Computed properties of In2TaAlB8 (P6/mmm)

This crystal was derived from Mg2TaAlB8 (P6/mmm; itself a constructed crystal) by replacing Mg by In.

How was it computed?
Our DFT code relaxed the cell in r2SCAN, with our DFT code's soft PAW datasets, plane waves to 500 eV, Gaussian smearing of 0.1 eV. A copy was also relaxed with the hybrid HSE06 (our DFT code), PBEsol (our DFT code) and the machine-learned potential SevenNet-l3i5.

Computing times, on virtual CPUs of a shared AMD EPYC server
Method | k-points | One run
r2SCAN (our DFT code) | 13×13×3 | 29 s on 1 CPU
r2SCAN (VASP) | 13×13×3 | not given
PBEsol (our DFT code) | 13×13×3 | 17 s on 1 CPU
r2SCAN+SOC (our DFT code) | 13×13×3 | 59 s on 1 CPU
MS0 (VASP) | 13×13×3 | not given
HSE06 (our DFT code) | 12×12×3 | 35 s on 6 CPUs
SevenNet-l3i5 | n/a | under 1 s on 1 CPU
One run is the wall time to compute the 12-atom cell from scratch, at fixed geometry with those k-points, plus any analysis of its bands, orbitals and charges, which differs between methods.

A machine-learned potential finds that this structure, once disturbed, distorts and gains at least 50 meV per atom. HSE06 tends to make a metal's bands too wide and its moments too large, so a GGA is often nearer to measurement. The density of states is a broadened average over interpolated bands, and can be 20% or more from the value at the Fermi level itself.

What does the calculation predict?
Property | r2SCAN | HSE06 | PBEsol | SevenNet-l3i5
Formation energy (eV/atom) | 0.013 | 0.035 | 0.016 | −0.012
Volume per atom (Å³) | 11.34 | 11.20 | 10.97 | 11.96
Density of states within 0.4 eV of E_F (states/eV per atom) | 0.25 | 0.23 | 0.27 | n/a
Highest phonon at Γ (cm⁻¹) | n/a | 879 | 866 | 794

It has no band gap in r2SCAN. It has none in HSE06 either.

What is known of its stability?
At 0 K, PBEsol finds it unstable, with imaginary vibration at the zone centre (down to 57i cm⁻¹).

Where are the atoms?
data_In2TaAlB8
_symmetry_space_group_name_H-M 'P6/mmm'
_symmetry_Int_Tables_number 191
_cell_length_a 3.043
_cell_length_b 3.043
_cell_length_c 16.969
_cell_angle_alpha 90
_cell_angle_beta 90
_cell_angle_gamma 120
loop_
_atom_site_label
_atom_site_fract_x
_atom_site_fract_y
_atom_site_fract_z
B1 0.3333 0.6667 0.0964
B2 0.3333 0.6667 0.4097
In1 0 0 0.2609
Al1 0 0 0.5
Ta1 0 0 0